Relaxed structures from a DFT study of HI adsorbed on hydroxylated monoclinic ZrO2(-111), with 4.5 bridging OH per nm²

They can include metastable forms and reference structures, such as a clean host or a free molecule. Learned potentials proposed many of the starting structures, and made any amorphous part.

A slab (H13IO78Zr36), relaxed in r2SCAN+rVV10 with the first 45 atoms held:
128
Lattice="11.9703 0 0 -4.9808 11.1149 0 0 0 27" pbc="T T F"
H 0.136 2.003 5.001
H 6.455 5.707 5.001
H 0.808 9.414 5
H 7.439 2.711 5.131
H 1.79 6.416 5.131
H -3.862 10.115 5.135
O -0.314 2.757 5.399
O 6.005 6.461 5.4
O 0.357 10.167 5.4
O 7.946 3.331 5.665
O 2.297 7.037 5.664
O -3.355 10.739 5.665
O 10.665 0.424 6.316
O 5.014 4.129 6.315
O -0.636 7.834 6.316
O 4.149 0.677 6.63
O 8.146 0.699 6.563
Zr 9.684 2.355 6.648
O -1.501 4.382 6.631
O 2.496 4.404 6.561
Zr 4.033 6.059 6.648
O -3.155 8.109 6.562
O 4.819 8.087 6.63
Zr -1.617 9.764 6.647
Zr 3.741 2.632 7.046
Zr -1.91 6.337 7.046
Zr 4.411 10.042 7.046
Zr 6.226 0.108 7.101
Zr 0.575 3.813 7.1
Zr 6.894 7.518 7.101
O 1.75 2.014 7.175
O 8.07 5.719 7.178
O 2.42 9.424 7.178
Zr 0.501 0.4 7.405
Zr 6.821 4.106 7.405
Zr 1.17 7.811 7.405
O 5.89 2.14 7.743
O 0.24 5.845 7.743
O 6.559 9.55 7.743
O -0.659 2.231 8.026
O 5.661 5.936 8.027
O 0.011 9.641 8.027
O 8.57 3.07 8.241
O 2.919 6.775 8.241
O -2.731 10.48 8.24
O 3.796 3.01 8.986
O -1.849 6.728 8.98
O 4.465 10.431 8.995
O 6.695 0.199 9.329
O 1.034 3.895 9.309
O 7.348 7.603 9.316
O 0.239 0.32 9.543
O 6.563 4.016 9.547
O 0.916 7.732 9.548
Zr 5.564 2.028 9.843
Zr -0.086 5.736 9.838
Zr 6.221 9.445 9.856
O 4.246 0.466 10
O -1.407 4.172 9.998
O 4.913 7.869 10.015
Zr -0.28 2.339 10.162
Zr 6.035 6.04 10.168
Zr 0.391 9.76 10.171
Zr 8.623 3.561 10.262
Zr 2.968 7.257 10.263
Zr -2.683 10.976 10.261
O 9.748 1.731 10.447
O 4.089 5.423 10.413
O -1.551 9.143 10.426
Zr 8.446 0.152 10.618
Zr 2.768 3.858 10.58
Zr -2.878 7.578 10.565
O 1.761 1.879 10.895
O 8.103 5.58 10.878
O 2.451 9.291 10.905
O 7.302 1.995 11.127
O 1.646 5.691 11.101
O -3.991 9.411 11.088
O 4.525 2.868 11.435
O -1.114 6.592 11.423
O 5.21 10.277 11.465
O -0.222 2.886 12.185
O 6.093 6.516 12.192
O 0.458 10.284 12.198
O 9.015 3.67 12.406
O 3.332 7.33 12.386
O -2.308 11.082 12.39
O 8.15 0.082 12.746
O 2.441 3.754 12.69
O -3.202 7.471 12.666
Zr 7.847 5.498 13.02
Zr 2.188 9.196 13.029
Zr 1.507 1.786 13.05
O 0.258 0.166 13.206
O 6.563 3.896 13.187
Zr 7.695 2.124 13.318
Zr 2.123 5.791 13.322
Zr -1.057 7.011 13.349
O 0.941 7.6 13.254
Zr -3.531 9.502 13.303
Zr 4.57 3.263 13.37
Zr 5.305 10.559 13.466
Zr -1.283 3.687 13.737
O 6.506 8.845 13.75
O -1.452 8.957 13.748
O 0.166 5.223 13.778
O 4.186 5.212 13.786
Zr 4.963 7.207 13.785
Zr -0.691 10.963 13.789
O 5.832 1.524 13.869
O 9.86 1.55 13.908
O 3.32 1.753 14.105
O -2.326 5.531 14.116
O 3.981 9.095 14.085
O 0.342 2.609 14.734
O 6.713 6.247 14.756
O 1.057 9.987 14.753
H 9.85 1.493 14.891
O 8.598 3.171 15.004
O 2.987 6.809 15.028
O -2.676 10.517 15.011
H 0.103 1.938 15.402
H 7.202 6.817 15.358
H 1.565 10.522 15.372
H 1.788 0.021 15.542
H 8.148 3.857 15.508
H 2.55 7.555 15.454
I 5.814 11.011 16.537

A slab (H13IO78Zr36), relaxed in r2SCAN+rVV10 with the first 45 atoms held:
128
Lattice="11.9703 0 0 -4.9808 11.1149 0 0 0 27" pbc="T T F"
H 0.136 2.003 5.001
H 6.455 5.707 5.001
H 0.808 9.414 5
H 7.439 2.711 5.131
H 1.79 6.416 5.131
H -3.862 10.115 5.135
O -0.314 2.757 5.399
O 6.005 6.461 5.4
O 0.357 10.167 5.4
O 7.946 3.331 5.665
O 2.297 7.037 5.664
O -3.355 10.739 5.665
O 10.665 0.424 6.316
O 5.014 4.129 6.315
O -0.636 7.834 6.316
O 4.149 0.677 6.63
O 8.146 0.699 6.563
Zr 9.684 2.355 6.648
O -1.501 4.382 6.631
O 2.496 4.404 6.561
Zr 4.033 6.059 6.648
O -3.155 8.109 6.562
O 4.819 8.087 6.63
Zr -1.617 9.764 6.647
Zr 3.741 2.632 7.046
Zr -1.91 6.337 7.046
Zr 4.411 10.042 7.046
Zr 6.226 0.108 7.101
Zr 0.575 3.813 7.1
Zr 6.894 7.518 7.101
O 1.75 2.014 7.175
O 8.07 5.719 7.178
O 2.42 9.424 7.178
Zr 0.501 0.4 7.405
Zr 6.821 4.106 7.405
Zr 1.17 7.811 7.405
O 5.89 2.14 7.743
O 0.24 5.845 7.743
O 6.559 9.55 7.743
O -0.659 2.231 8.026
O 5.661 5.936 8.027
O 0.011 9.641 8.027
O 8.57 3.07 8.241
O 2.919 6.775 8.241
O -2.731 10.48 8.24
O 3.804 3.017 8.988
O -1.855 6.717 8.982
O 4.459 10.404 8.994
O 6.685 0.187 9.327
O 1.034 3.898 9.313
O 7.346 7.609 9.312
O 0.239 0.312 9.545
O 6.559 4.016 9.543
O 0.918 7.728 9.543
Zr -0.094 5.738 9.842
Zr 6.227 9.441 9.847
Zr 5.559 2.032 9.857
O 4.249 0.469 10.021
O -1.398 4.17 10.033
O 4.916 7.869 10.049
Zr -0.281 2.333 10.169
Zr 6.051 6.035 10.157
Zr 0.387 9.746 10.175
Zr 8.621 3.549 10.255
Zr 2.972 7.254 10.278
Zr -2.683 10.973 10.259
O 9.732 1.716 10.399
O 4.099 5.434 10.44
O -1.565 9.151 10.399
Zr 8.421 0.152 10.597
Zr 2.778 3.858 10.572
Zr -2.874 7.579 10.577
O 1.784 1.88 10.878
O 8.119 5.577 10.854
O 2.444 9.26 10.918
O 7.299 1.992 11.113
O 1.653 5.7 11.097
O -4.001 9.407 11.111
O -1.092 6.66 11.414
O 4.541 2.897 11.457
O 5.207 10.296 11.451
O -0.249 2.74 12.187
O 6.133 6.521 12.178
O 0.429 10.218 12.206
O 8.993 3.654 12.387
O -2.322 11.075 12.392
O 3.301 7.339 12.498
O 8.074 0.041 12.697
O 2.456 3.758 12.675
O -3.202 7.449 12.673
Zr 1.503 1.772 13.032
Zr 7.885 5.465 13.009
Zr 2.166 9.183 13.062
O 6.559 3.895 13.214
O 0.263 0.162 13.301
Zr 7.734 2.087 13.324
Zr 2.046 5.725 13.313
Zr -3.516 9.498 13.322
Zr 4.573 3.316 13.403
Zr -1.07 6.956 13.371
O 0.952 7.552 13.424
Zr 5.25 10.677 13.39
O 0.077 5.119 13.523
Zr 5.089 7.279 13.745
O 9.812 1.502 13.8
Zr -1.356 3.536 13.775
O -1.473 8.938 13.767
O 6.507 8.894 13.824
Zr -0.693 10.977 13.794
O 5.811 1.531 13.861
O 4.096 5.326 13.934
O 3.317 1.787 14.099
O -2.33 5.476 14.142
O 3.968 9.162 14.146
O 0.389 2.602 14.738
O 6.787 6.22 14.694
O 1.036 10.027 14.765
O 8.612 3.148 15.007
O -2.621 10.567 15.025
H 0.891 3.205 15.314
H 1.533 10.609 15.349
H 1.913 0.197 15.445
H 8.167 3.894 15.426
H 7.193 6.679 15.433
O 4.604 7.345 16.001
H 4.075 8.151 16.089
I 1.775 5.506 16.347
H 4.004 6.616 16.28

A slab (H13IO78Zr36), relaxed in r2SCAN+rVV10 with the first 45 atoms held:
128
Lattice="11.9703 0 0 -4.9808 11.1149 0 0 0 27" pbc="T T F"
H 0.136 2.003 5.001
H 6.455 5.707 5.001
H 0.808 9.414 5
H 7.439 2.711 5.131
H 1.79 6.416 5.131
H -3.862 10.115 5.135
O -0.314 2.757 5.399
O 6.005 6.461 5.4
O 0.357 10.167 5.4
O 7.946 3.331 5.665
O 2.297 7.037 5.664
O -3.355 10.739 5.665
O 10.665 0.424 6.316
O 5.014 4.129 6.315
O -0.636 7.834 6.316
O 4.149 0.677 6.63
O 8.146 0.699 6.563
Zr 9.684 2.355 6.648
O -1.501 4.382 6.631
O 2.496 4.404 6.561
Zr 4.033 6.059 6.648
O -3.155 8.109 6.562
O 4.819 8.087 6.63
Zr -1.617 9.764 6.647
Zr 3.741 2.632 7.046
Zr -1.91 6.337 7.046
Zr 4.411 10.042 7.046
Zr 6.226 0.108 7.101
Zr 0.575 3.813 7.1
Zr 6.894 7.518 7.101
O 1.75 2.014 7.175
O 8.07 5.719 7.178
O 2.42 9.424 7.178
Zr 0.501 0.4 7.405
Zr 6.821 4.106 7.405
Zr 1.17 7.811 7.405
O 5.89 2.14 7.743
O 0.24 5.845 7.743
O 6.559 9.55 7.743
O -0.659 2.231 8.026
O 5.661 5.936 8.027
O 0.011 9.641 8.027
O 8.57 3.07 8.241
O 2.919 6.775 8.241
O -2.731 10.48 8.24
O 3.798 3.011 8.989
O -1.853 6.72 8.987
O 4.466 10.425 8.991
O 6.69 0.197 9.322
O 1.036 3.899 9.315
O 7.353 7.607 9.318
O 0.242 0.316 9.546
O 6.562 4.018 9.546
O 0.912 7.726 9.546
Zr 5.564 2.029 9.845
Zr -0.088 5.735 9.843
Zr 6.226 9.444 9.851
O 4.248 0.464 10.01
O -1.405 4.17 10.006
O 4.914 7.873 10.012
Zr -0.282 2.34 10.168
Zr 6.036 6.045 10.167
Zr 0.388 9.752 10.171
Zr 8.62 3.558 10.259
Zr 2.968 7.26 10.262
Zr -2.68 10.966 10.261
O 9.743 1.728 10.421
O 4.091 5.428 10.416
O -1.557 9.136 10.42
Zr 8.433 0.157 10.597
Zr 2.775 3.862 10.585
Zr -2.877 7.571 10.582
O 1.78 1.873 10.884
O 8.095 5.584 10.879
O 2.447 9.285 10.888
O 7.306 1.995 11.119
O 1.649 5.695 11.11
O -3.997 9.406 11.109
O 4.544 2.882 11.443
O -1.112 6.584 11.44
O 5.208 10.287 11.453
O -0.211 2.854 12.185
O 6.092 6.535 12.194
O 0.442 10.248 12.196
O 8.99 3.677 12.392
O 3.339 7.352 12.391
O -2.303 11.073 12.395
O 8.095 0.047 12.707
O 2.448 3.752 12.691
O -3.204 7.462 12.686
Zr 1.527 1.779 13.021
Zr 7.844 5.491 13.021
Zr 2.195 9.187 13.023
O 0.268 0.179 13.243
Zr 7.769 2.089 13.324
O 6.594 3.884 13.275
Zr 2.116 5.787 13.326
O 0.937 7.587 13.258
Zr -3.539 9.496 13.325
Zr 4.603 3.258 13.382
Zr -1.052 6.972 13.376
Zr 5.27 10.668 13.41
O 9.852 1.54 13.742
Zr -1.345 3.563 13.764
O 4.19 5.217 13.799
Zr 4.968 7.239 13.782
O -1.461 8.929 13.797
Zr -0.681 10.951 13.787
O 5.846 1.493 13.87
O 0.19 5.199 13.864
O 6.517 8.891 13.857
O 3.323 1.762 14.118
O -2.329 5.477 14.117
O 3.991 9.148 14.101
O 0.376 2.566 14.764
O 6.713 6.274 14.767
O 1.064 9.974 14.765
O 8.683 3.123 15.041
O 2.991 6.835 15.034
O -2.666 10.543 15.033
H 0.886 3.193 15.287
H 7.226 6.919 15.265
H 1.575 10.606 15.281
H 1.845 0.166 15.439
H 2.533 7.588 15.423
H 8.231 3.868 15.454
I 10.478 0.281 16.636
H 5.617 10.004 17.459

A slab (H13IO78Zr36), relaxed in r2SCAN+rVV10 with the first 45 atoms held:
128
Lattice="11.9703 0 0 -4.9808 11.1149 0 0 0 27" pbc="T T F"
H 0.136 2.003 5.001
H 6.455 5.707 5.001
H 0.808 9.414 5
H 7.439 2.711 5.131
H 1.79 6.416 5.131
H -3.862 10.115 5.135
O -0.314 2.757 5.399
O 6.005 6.461 5.4
O 0.357 10.167 5.4
O 7.946 3.331 5.665
O 2.297 7.037 5.664
O -3.355 10.739 5.665
O 10.665 0.424 6.316
O 5.014 4.129 6.315
O -0.636 7.834 6.316
O 4.149 0.677 6.63
O 8.146 0.699 6.563
Zr 9.684 2.355 6.648
O -1.501 4.382 6.631
O 2.496 4.404 6.561
Zr 4.033 6.059 6.648
O -3.155 8.109 6.562
O 4.819 8.087 6.63
Zr -1.617 9.764 6.647
Zr 3.741 2.632 7.046
Zr -1.91 6.337 7.046
Zr 4.411 10.042 7.046
Zr 6.226 0.108 7.101
Zr 0.575 3.813 7.1
Zr 6.894 7.518 7.101
O 1.75 2.014 7.175
O 8.07 5.719 7.178
O 2.42 9.424 7.178
Zr 0.501 0.4 7.405
Zr 6.821 4.106 7.405
Zr 1.17 7.811 7.405
O 5.89 2.14 7.743
O 0.24 5.845 7.743
O 6.559 9.55 7.743
O -0.659 2.231 8.026
O 5.661 5.936 8.027
O 0.011 9.641 8.027
O 8.57 3.07 8.241
O 2.919 6.775 8.241
O -2.731 10.48 8.24
O 3.798 3.01 8.989
O -1.854 6.721 8.987
O 4.467 10.424 8.992
O 6.69 0.198 9.323
O 1.036 3.898 9.313
O 7.352 7.609 9.318
O 0.241 0.315 9.546
O 6.562 4.019 9.546
O 0.91 7.725 9.547
Zr 5.563 2.029 9.844
Zr -0.09 5.734 9.843
Zr 6.228 9.443 9.851
O 4.248 0.464 10.011
O -1.406 4.17 10.004
O 4.913 7.874 10.013
Zr -0.282 2.339 10.166
Zr 6.035 6.046 10.167
Zr 0.388 9.751 10.171
Zr 8.62 3.561 10.259
Zr 2.967 7.258 10.262
Zr -2.681 10.965 10.262
O 9.743 1.729 10.421
O 4.091 5.427 10.415
O -1.558 9.136 10.42
Zr 8.432 0.156 10.596
Zr 2.774 3.861 10.585
Zr -2.878 7.571 10.584
O 1.781 1.872 10.883
O 8.092 5.586 10.88
O 2.447 9.283 10.886
O 7.306 1.996 11.118
O 1.647 5.692 11.108
O -3.999 9.406 11.113
O 4.547 2.885 11.442
O -1.116 6.582 11.441
O 5.21 10.289 11.456
O -0.205 2.861 12.18
O 6.091 6.539 12.194
O 0.439 10.243 12.196
O 8.986 3.684 12.393
O 3.335 7.344 12.389
O -2.303 11.073 12.397
O 8.089 0.043 12.704
O 2.45 3.752 12.69
O -3.207 7.463 12.69
Zr 1.53 1.779 13.023
Zr 7.844 5.493 13.023
Zr 2.193 9.182 13.021
O 0.266 0.182 13.256
Zr 7.769 2.086 13.311
O 6.596 3.884 13.287
Zr 2.115 5.785 13.325
O 0.933 7.583 13.254
Zr -3.538 9.499 13.331
Zr 4.604 3.257 13.382
Zr -1.054 6.97 13.379
Zr 5.268 10.671 13.405
O 9.854 1.549 13.697
Zr -1.338 3.559 13.759
O 4.189 5.216 13.804
Zr 4.966 7.236 13.783
O -1.462 8.926 13.802
Zr -0.676 10.95 13.791
O 5.844 1.491 13.86
O 0.189 5.198 13.863
O 6.518 8.906 13.88
O 3.325 1.763 14.12
O -2.332 5.471 14.121
O 3.994 9.137 14.085
O 0.379 2.561 14.759
O 6.711 6.278 14.767
O 1.07 9.971 14.764
O 2.985 6.837 15.033
O -2.653 10.552 15.033
O 8.697 3.097 15.05
H 0.886 3.182 15.293
H 7.219 6.927 15.267
H 1.596 10.59 15.285
H 1.871 0.186 15.433
H 2.522 7.589 15.419
H 8.247 3.837 15.475
I 9.383 0.434 16.677
H 4.43 10.15 17.504

A slab (H13IO78Zr36), relaxed in r2SCAN+rVV10 with the first 45 atoms held:
128
Lattice="11.9703 0 0 -4.9808 11.1149 0 0 0 27" pbc="T T F"
H 0.136 2.003 5.001
H 6.455 5.707 5.001
H 0.808 9.414 5
H 7.439 2.711 5.131
H 1.79 6.416 5.131
H -3.862 10.115 5.135
O -0.314 2.757 5.399
O 6.005 6.461 5.4
O 0.357 10.167 5.4
O 7.946 3.331 5.665
O 2.297 7.037 5.664
O -3.355 10.739 5.665
O 10.665 0.424 6.316
O 5.014 4.129 6.315
O -0.636 7.834 6.316
O 4.149 0.677 6.63
O 8.146 0.699 6.563
Zr 9.684 2.355 6.648
O -1.501 4.382 6.631
O 2.496 4.404 6.561
Zr 4.033 6.059 6.648
O -3.155 8.109 6.562
O 4.819 8.087 6.63
Zr -1.617 9.764 6.647
Zr 3.741 2.632 7.046
Zr -1.91 6.337 7.046
Zr 4.411 10.042 7.046
Zr 6.226 0.108 7.101
Zr 0.575 3.813 7.1
Zr 6.894 7.518 7.101
O 1.75 2.014 7.175
O 8.07 5.719 7.178
O 2.42 9.424 7.178
Zr 0.501 0.4 7.405
Zr 6.821 4.106 7.405
Zr 1.17 7.811 7.405
O 5.89 2.14 7.743
O 0.24 5.845 7.743
O 6.559 9.55 7.743
O -0.659 2.231 8.026
O 5.661 5.936 8.027
O 0.011 9.641 8.027
O 8.57 3.07 8.241
O 2.919 6.775 8.241
O -2.731 10.48 8.24
O 3.794 2.997 8.998
O -1.842 6.728 8.984
O 4.459 10.423 8.992
O 6.688 0.2 9.321
O 1.042 3.892 9.322
O 7.344 7.608 9.311
O 0.249 0.321 9.545
O 6.561 4.016 9.548
O 0.911 7.718 9.542
Zr 5.565 2.029 9.849
Zr -0.086 5.73 9.857
Zr 6.203 9.455 9.864
O 4.247 0.463 10.024
O -1.404 4.181 10.004
O 4.911 7.872 10.04
Zr 0.406 9.74 10.124
Zr -0.278 2.34 10.173
Zr 6.038 6.042 10.166
Zr 8.621 3.568 10.256
Zr 2.968 7.242 10.261
Zr -2.679 10.968 10.269
O 9.74 1.748 10.403
O 4.083 5.414 10.403
O -1.548 9.142 10.436
Zr 8.455 0.163 10.619
Zr 2.774 3.846 10.607
Zr -2.874 7.566 10.554
O 1.781 1.855 10.916
O 8.099 5.601 10.868
O 2.457 9.274 10.873
O 7.312 1.998 11.123
O 1.644 5.681 11.121
O -4.003 9.401 11.09
O 4.546 2.874 11.467
O -1.105 6.611 11.455
O 5.225 10.354 11.462
O 0.467 10.256 12.142
O -0.201 2.866 12.177
O 6.076 6.464 12.188
O 8.971 3.719 12.381
O 3.31 7.326 12.39
O -2.357 11.031 12.451
O 8.07 0.029 12.722
O 2.442 3.732 12.725
O -3.173 7.479 12.667
Zr 7.82 5.49 13.028
Zr 2.224 9.161 13.011
Zr 1.492 1.781 13.074
Zr 7.792 2.108 13.309
O 6.583 3.882 13.323
Zr 2.086 5.778 13.345
O 0.894 7.619 13.273
Zr -3.622 9.439 13.264
O 0.295 0.142 13.43
Zr 4.583 3.246 13.413
Zr -1.082 7.022 13.397
Zr 5.23 10.677 13.495
O 9.832 1.578 13.612
O 6.4 8.833 13.585
Zr -0.556 10.979 13.66
O 5.848 1.485 13.831
Zr -1.351 3.593 13.764
O 0.135 5.241 13.791
O 4.178 5.199 13.799
Zr 4.952 7.232 13.776
O -1.58 9.09 14.025
O 3.318 1.668 14.137
O -2.347 5.529 14.123
O 3.952 9.124 14.102
O 0.317 2.596 14.746
O 1.075 9.979 14.732
O 6.721 6.336 14.753
O 8.729 3.14 15.008
O 2.966 6.822 15.021
H 7.237 6.98 15.255
H 1.612 10.56 15.282
H 0.038 1.889 15.357
H 2.534 7.57 15.448
H 8.296 3.866 15.469
O -3.768 9.112 15.531
H -2.96 9.26 16.036
H 7.445 9.586 15.981
I 5.64 10.969 16.563

A slab (H13IO78Zr36), relaxed in r2SCAN+rVV10 with the first 45 atoms held:
128
Lattice="11.9703 0 0 -4.9808 11.1149 0 0 0 27" pbc="T T F"
H 0.136 2.003 5.001
H 6.455 5.707 5.001
H 0.808 9.414 5
H 7.439 2.711 5.131
H 1.79 6.416 5.131
H -3.862 10.115 5.135
O -0.314 2.757 5.399
O 6.005 6.461 5.4
O 0.357 10.167 5.4
O 7.946 3.331 5.665
O 2.297 7.037 5.664
O -3.355 10.739 5.665
O 10.665 0.424 6.316
O 5.014 4.129 6.315
O -0.636 7.834 6.316
O 4.149 0.677 6.63
O 8.146 0.699 6.563
Zr 9.684 2.355 6.648
O -1.501 4.382 6.631
O 2.496 4.404 6.561
Zr 4.033 6.059 6.648
O -3.155 8.109 6.562
O 4.819 8.087 6.63
Zr -1.617 9.764 6.647
Zr 3.741 2.632 7.046
Zr -1.91 6.337 7.046
Zr 4.411 10.042 7.046
Zr 6.226 0.108 7.101
Zr 0.575 3.813 7.1
Zr 6.894 7.518 7.101
O 1.75 2.014 7.175
O 8.07 5.719 7.178
O 2.42 9.424 7.178
Zr 0.501 0.4 7.405
Zr 6.821 4.106 7.405
Zr 1.17 7.811 7.405
O 5.89 2.14 7.743
O 0.24 5.845 7.743
O 6.559 9.55 7.743
O -0.659 2.231 8.026
O 5.661 5.936 8.027
O 0.011 9.641 8.027
O 8.57 3.07 8.241
O 2.919 6.775 8.241
O -2.731 10.48 8.24
O 3.798 3.01 8.989
O -1.854 6.721 8.987
O 4.467 10.424 8.992
O 6.69 0.197 9.323
O 1.036 3.898 9.314
O 7.352 7.609 9.318
O 0.242 0.315 9.546
O 6.562 4.019 9.546
O 0.911 7.725 9.547
Zr 5.564 2.029 9.845
Zr -0.089 5.734 9.843
Zr 6.227 9.443 9.851
O 4.248 0.464 10.011
O -1.406 4.17 10.005
O 4.913 7.873 10.013
Zr -0.281 2.339 10.166
Zr 6.035 6.046 10.166
Zr 0.388 9.751 10.171
Zr 8.62 3.56 10.259
Zr 2.967 7.258 10.262
Zr -2.681 10.965 10.262
O 9.743 1.729 10.421
O 4.091 5.427 10.415
O -1.558 9.136 10.42
Zr 8.433 0.156 10.597
Zr 2.774 3.861 10.585
Zr -2.878 7.571 10.584
O 1.781 1.872 10.883
O 8.092 5.586 10.88
O 2.447 9.283 10.887
O 7.306 1.996 11.119
O 1.648 5.692 11.108
O -3.998 9.406 11.112
O 4.547 2.885 11.442
O -1.115 6.582 11.441
O 5.21 10.288 11.456
O -0.205 2.859 12.181
O 6.091 6.537 12.194
O 0.44 10.245 12.196
O 8.986 3.684 12.393
O 3.335 7.344 12.389
O -2.303 11.073 12.397
O 8.09 0.043 12.706
O 2.45 3.752 12.69
O -3.206 7.463 12.689
Zr 1.53 1.779 13.023
Zr 7.844 5.493 13.023
Zr 2.194 9.182 13.021
O 0.267 0.181 13.254
Zr 7.769 2.087 13.313
O 6.597 3.884 13.287
Zr 2.115 5.785 13.325
O 0.934 7.584 13.255
Zr -3.537 9.499 13.33
Zr 4.604 3.257 13.382
Zr -1.054 6.97 13.378
Zr 5.269 10.67 13.407
O 9.854 1.548 13.702
Zr -1.339 3.56 13.76
O 4.189 5.216 13.803
Zr 4.966 7.236 13.783
O -1.462 8.927 13.801
Zr -0.677 10.951 13.79
O 5.845 1.491 13.863
O 0.188 5.199 13.863
O 6.519 8.903 13.876
O 3.325 1.763 14.119
O -2.331 5.473 14.121
O 3.994 9.137 14.085
O 0.38 2.563 14.759
O 6.712 6.278 14.767
O 1.07 9.973 14.764
O 8.699 3.098 15.049
O 2.986 6.836 15.033
O -2.655 10.55 15.033
H 0.887 3.181 15.295
H 7.22 6.929 15.264
H 1.592 10.6 15.28
H 1.866 0.182 15.435
H 2.526 7.589 15.42
H 8.249 3.837 15.475
I 9.659 0.392 16.66
H 4.789 10.134 17.52

A slab (H13IO78Zr36), relaxed in r2SCAN+rVV10 with the first 45 atoms held:
128
Lattice="11.9703 0 0 -4.9808 11.1149 0 0 0 27" pbc="T T F"
H 0.136 2.003 5.001
H 6.455 5.707 5.001
H 0.808 9.414 5
H 7.439 2.711 5.131
H 1.79 6.416 5.131
H -3.862 10.115 5.135
O -0.314 2.757 5.399
O 6.005 6.461 5.4
O 0.357 10.167 5.4
O 7.946 3.331 5.665
O 2.297 7.037 5.664
O -3.355 10.739 5.665
O 10.665 0.424 6.316
O 5.014 4.129 6.315
O -0.636 7.834 6.316
O 4.149 0.677 6.63
O 8.146 0.699 6.563
Zr 9.684 2.355 6.648
O -1.501 4.382 6.631
O 2.496 4.404 6.561
Zr 4.033 6.059 6.648
O -3.155 8.109 6.562
O 4.819 8.087 6.63
Zr -1.617 9.764 6.647
Zr 3.741 2.632 7.046
Zr -1.91 6.337 7.046
Zr 4.411 10.042 7.046
Zr 6.226 0.108 7.101
Zr 0.575 3.813 7.1
Zr 6.894 7.518 7.101
O 1.75 2.014 7.175
O 8.07 5.719 7.178
O 2.42 9.424 7.178
Zr 0.501 0.4 7.405
Zr 6.821 4.106 7.405
Zr 1.17 7.811 7.405
O 5.89 2.14 7.743
O 0.24 5.845 7.743
O 6.559 9.55 7.743
O -0.659 2.231 8.026
O 5.661 5.936 8.027
O 0.011 9.641 8.027
O 8.57 3.07 8.241
O 2.919 6.775 8.241
O -2.731 10.48 8.24
O 3.803 3.018 8.987
O -1.856 6.716 8.981
O 4.459 10.403 8.995
O 6.687 0.187 9.326
O 1.033 3.897 9.312
O 7.346 7.609 9.313
O 0.24 0.311 9.545
O 6.559 4.015 9.544
O 0.918 7.728 9.543
Zr -0.095 5.737 9.841
Zr 6.228 9.442 9.848
Zr 5.56 2.031 9.857
O 4.248 0.471 10.019
O -1.398 4.169 10.039
O 4.917 7.87 10.053
Zr -0.281 2.332 10.17
Zr 6.051 6.035 10.156
Zr 0.388 9.747 10.173
Zr 8.62 3.546 10.257
Zr 2.971 7.255 10.277
Zr -2.682 10.972 10.259
O 9.733 1.715 10.396
O 4.098 5.435 10.439
O -1.564 9.151 10.402
Zr 8.422 0.152 10.598
Zr 2.777 3.859 10.57
Zr -2.874 7.58 10.577
O 1.785 1.879 10.881
O 8.117 5.574 10.857
O 2.446 9.261 10.915
O 7.3 1.989 11.115
O 1.651 5.702 11.096
O -3.999 9.408 11.114
O -1.089 6.663 11.41
O 4.54 2.905 11.453
O 5.213 10.301 11.452
O -0.25 2.733 12.19
O 6.127 6.509 12.182
O 0.439 10.23 12.197
O 8.984 3.646 12.391
O -2.317 11.074 12.398
O 3.29 7.338 12.495
O 8.077 0.035 12.699
O 2.456 3.761 12.672
O -3.201 7.445 12.672
Zr 1.502 1.774 13.035
Zr 7.881 5.458 13.012
Zr 2.171 9.191 13.06
O 6.558 3.886 13.242
O 0.271 0.161 13.318
Zr 7.73 2.075 13.337
Zr 2.045 5.729 13.311
Zr -3.508 9.494 13.329
Zr 4.567 3.313 13.4
Zr -1.073 6.946 13.366
O 0.951 7.555 13.45
Zr 5.257 10.671 13.394
O 0.075 5.117 13.516
Zr 5.089 7.274 13.748
O 5.793 1.508 13.803
O 9.816 1.497 13.794
Zr -1.361 3.53 13.776
O -1.47 8.924 13.783
O 6.517 8.889 13.826
Zr -0.685 10.989 13.786
O 4.083 5.328 13.948
O 3.309 1.801 14.11
O -2.333 5.47 14.141
O 3.982 9.146 14.131
O 0.39 2.613 14.744
O 6.787 6.22 14.694
O 1.016 10.012 14.771
O 8.622 3.14 15.011
O -2.601 10.566 15.032
H 0.887 3.216 15.32
H 0.773 9.273 15.341
H 8.178 3.885 15.432
H 7.185 6.672 15.441
H 1.937 0.199 15.45
O 4.636 7.365 16.017
H 4.146 8.195 16.107
H 4.003 6.667 16.299
I 1.727 5.636 16.356
